Relaxed structures from a DFT study of these cases:
- Mo in place of one Ti atom 1.3 Å below the Al-terminated γ-TiAl(110) surface; indices of the four-atom cell
- Mo in place of one Ti atom 4.2 Å below the Al-terminated γ-TiAl(110) surface; indices of the four-atom cell

They can include metastable forms, forms that only their symmetry keeps from distorting, and reference structures, such as a clean host or a free molecule. Many lattices were held, and may come from another functional. Learned potentials proposed many of the starting structures, and made any amorphous part.

A slab (30 Al, 1 Mo and 23 Ti atoms), relaxed in rev-vdW-DF2 with the first 18 atoms held:
54
Lattice="8.5959 0 0 -2.7507 7.9604 0 0 0 24.7" pbc="T T F"
Al 4.298 0 5.5
Al -0.459 1.327 5.5
Al 3.381 2.654 5.5
Al -1.375 3.98 5.5
Al 2.464 5.307 5.5
Al -2.292 6.634 5.5
Ti 1.92 0.663 6.904
Ti 5.759 1.99 6.904
Ti 1.003 3.317 6.904
Ti 4.842 4.644 6.904
Ti 0.086 5.97 6.904
Ti 3.925 7.297 6.904
Al 4.298 0 8.307
Al -0.459 1.327 8.307
Al 3.381 2.654 8.307
Al -1.375 3.98 8.307
Al 2.464 5.307 8.307
Al -2.292 6.634 8.307
Ti 1.92 0.664 9.73
Ti 5.757 1.989 9.728
Ti 1.003 3.317 9.732
Ti 4.845 4.644 9.728
Ti 0.086 5.969 9.73
Ti 3.926 7.297 9.733
Al 8.132 1.328 11.119
Al 3.381 2.659 11.115
Al 7.221 3.973 11.115
Al 2.47 5.304 11.119
Al -2.293 6.635 11.116
Al 1.549 7.958 11.116
Ti 1.92 0.668 12.495
Ti 5.75 1.986 12.509
Ti 1.003 3.316 12.526
Ti 4.853 4.646 12.509
Ti 0.086 5.964 12.495
Ti 3.926 7.296 12.517
Al 8.123 1.329 13.921
Al 3.385 2.666 13.919
Al 7.217 3.966 13.919
Al 2.479 5.302 13.922
Al -2.291 6.638 13.922
Al 1.547 7.955 13.922
Mo 1.002 3.316 15.246
Ti 1.913 0.685 15.293
Ti 0.093 5.946 15.293
Ti 5.737 1.987 15.368
Ti 4.867 4.645 15.368
Ti 3.926 7.296 15.382
Al -0.424 1.372 16.621
Al 3.318 2.669 16.617
Al -1.313 3.963 16.617
Al 2.43 5.26 16.62
Al -2.234 6.656 16.641
Al 1.489 7.937 16.641

A slab (30 Al, 1 Mo and 23 Ti atoms), relaxed in rev-vdW-DF2 with the first 18 atoms held:
54
Lattice="8.5959 0 0 -2.7507 7.9604 0 0 0 24.7" pbc="T T F"
Al 4.298 0 5.5
Al -0.459 1.327 5.5
Al 3.381 2.654 5.5
Al -1.375 3.98 5.5
Al 2.464 5.307 5.5
Al -2.292 6.634 5.5
Ti 1.92 0.663 6.904
Ti 5.759 1.99 6.904
Ti 1.003 3.317 6.904
Ti 4.842 4.644 6.904
Ti 0.086 5.97 6.904
Ti 3.925 7.297 6.904
Al 4.298 0 8.307
Al -0.459 1.327 8.307
Al 3.381 2.654 8.307
Al -1.375 3.98 8.307
Al 2.464 5.307 8.307
Al -2.292 6.634 8.307
Ti 1.913 0.662 9.729
Ti 1.01 3.319 9.729
Ti 4.842 4.637 9.723
Ti 0.086 5.971 9.727
Ti 3.925 7.305 9.723
Ti 5.759 1.991 9.76
Al 4.29 0.013 11.115
Al -0.464 1.347 11.115
Al 3.386 2.637 11.115
Al -1.369 3.971 11.115
Al 2.472 5.317 11.108
Al 6.294 6.627 11.108
Ti 1.885 0.66 12.485
Mo 5.758 1.993 12.494
Ti 1.035 3.327 12.485
Ti 4.844 4.612 12.479
Ti 0.084 5.974 12.481
Ti 3.921 7.335 12.479
Al 4.29 0.016 13.881
Al 8.128 1.347 13.884
Al 3.387 2.642 13.884
Al -1.372 3.973 13.88
Al 2.472 5.319 13.886
Al 6.292 6.631 13.886
Ti 1.91 0.666 15.305
Ti 5.757 1.996 15.276
Ti 1.008 3.325 15.304
Ti 4.84 4.648 15.297
Ti 0.084 5.976 15.301
Ti 3.923 7.304 15.296
Al 4.296 0.01 16.611
Al 8.127 1.337 16.615
Al 3.387 2.655 16.615
Al 7.218 3.982 16.611
Al 2.47 5.318 16.619
Al 6.293 6.635 16.62
